Relaxed structures: Zn0.375Cd0.625Se/Zn0.5625Cd0.4375S0.8125Te0.1875 on InP(001)

Each layer is strained to the substrate's lattice, and an alloy is one quasirandom cell.

Bulk Zn0.5625Cd0.4375S0.8125Te0.1875, strained in its (001) plane (7 Cd, 13 S, 3 Te and 9 Zn atoms), relaxed in r2SCAN+rVV10:
32
Lattice="8.3226 0 0 0 8.3226 0 0 0 10.9178" pbc="T T T"
Zn 0.195 8.303 0.604
Zn 3.92 8.302 0.619
Zn 0.083 4.236 0.733
Cd 4.083 4.195 0.78
Te 6.235 8.213 1.858
S 6.377 4.312 1.989
S 2.042 8.306 2.037
S 1.932 4.185 2.157
Zn 1.93 2.063 3.24
Zn 2.046 6.261 3.338
Cd 6.425 2.183 3.381
Zn 6.274 6.166 3.438
S 0.042 6.297 4.627
S 4.115 6.284 4.577
S 0.192 1.985 4.794
Te 4.026 2.049 4.755
Zn 3.966 8.107 6.048
Zn 0.188 8.239 5.954
Cd 0.05 4.202 6.117
Cd 4.145 4.372 6.266
Te 6.267 8.283 7.331
S 2.045 8.135 7.426
S 6.29 4.188 7.598
S 2.05 4.297 7.666
Cd 2.048 2.012 8.805
Zn 2.043 6.262 8.903
Cd 6.262 2.117 9.073
Cd 6.282 6.204 9.144
S 3.964 6.329 10.259
S 4.067 2.005 10.361
S 0.204 6.233 10.351
S 0.084 2.129 10.455

A superlattice of the two layers (24 Cd, 19 S, 24 Se, 5 Te and 24 Zn atoms), relaxed in r2SCAN:
96
Lattice="8.3226 0 0 0 8.3226 0 0 0 34.4325" pbc="T T T"
Zn 0.029 0.004 0.673
Cd 0.062 4.15 0.72
Cd 4.174 8.176 0.803
Cd 4.12 4.301 0.886
Se 1.95 0.052 2.23
Se 6.408 0.078 2.199
Se 6.295 4.064 2.349
Se 2.041 4.072 2.453
Zn 6.294 2.027 3.734
Zn 2.047 1.996 3.757
Cd 2.005 6.298 3.836
Cd 6.335 6.281 3.768
Se 4.177 1.934 5.058
Se 0.002 2.052 5.204
Se 4.188 6.334 5.276
Se 8.31 6.226 5.476
Zn 4.175 0.029 6.629
Cd 4.165 4.074 6.64
Zn 0.003 0.044 6.676
Zn 0.001 4.074 6.678
Se 2.097 0.016 7.989
Se 6.239 0.015 7.99
Se 1.973 4.146 8.124
Se 6.355 4.146 8.124
Cd 2.032 2.032 9.68
Cd 6.286 2.029 9.668
Cd 2.033 6.293 9.682
Cd 6.286 6.294 9.673
Se 4.166 2.069 11.193
Se 8.311 1.955 11.333
Se 4.165 6.254 11.25
Se 8.313 6.377 11.39
Cd 4.196 4.128 12.809
Cd 8.278 4.138 12.809
Cd 4.163 0.037 12.854
Zn 8.303 0.042 12.858
Se 1.958 0.136 14.315
Se 6.348 0.127 14.352
Se 2.077 4.022 14.354
Se 6.234 4.056 14.475
Cd 2.055 6.239 15.722
Zn 2.033 2.085 15.844
Zn 6.278 2.051 15.908
Cd 6.264 6.294 15.874
Se 4.119 2.001 17.187
Se 0.027 2.136 17.311
Se 0.061 6.217 17.413
Se 4.097 6.324 17.352
Zn 0.166 0.026 18.624
Zn 3.949 0.045 18.674
Cd 4.146 4.118 18.809
Zn 0.019 4.189 18.798
Te 6.241 8.283 19.949
S 2.036 0.015 20.049
S 6.376 4.29 20.118
S 1.94 4.164 20.152
Zn 1.928 2.074 21.301
Zn 2.047 6.26 21.36
Cd 6.426 2.194 21.546
Zn 6.275 6.204 21.485
S 4.103 6.294 22.627
S 0.057 6.309 22.678
Te 3.999 2.051 22.849
S 0.221 1.997 22.893
Zn 0.198 8.239 24.03
Zn 3.961 8.099 24.124
Cd 0.053 4.228 24.2
Cd 4.141 4.39 24.332
Te 6.266 8.282 25.404
S 2.049 8.133 25.515
S 6.284 4.188 25.673
S 2.056 4.3 25.753
Cd 2.057 2.013 26.901
Zn 2.047 6.261 26.992
Cd 6.251 2.114 27.16
Cd 6.267 6.204 27.225
S 0.2 6.237 28.421
S 3.957 6.329 28.361
S 4.066 2.01 28.481
S 0.081 2.124 28.544
Zn 0.189 8.291 29.614
Zn 3.91 8.297 29.65
Zn 0.087 4.247 29.724
Cd 4.054 4.208 29.828
Te 6.234 8.18 30.879
S 6.39 4.356 30.97
S 2.025 8.288 31.071
S 1.892 4.198 31.209
Zn 1.899 2.044 32.268
Cd 6.467 2.208 32.289
Zn 2.01 6.27 32.442
Zn 6.293 6.156 32.5
S 4.138 6.202 33.62
Te 4.075 2.114 33.661
S 0.145 1.968 33.805
S 0.01 6.337 33.785
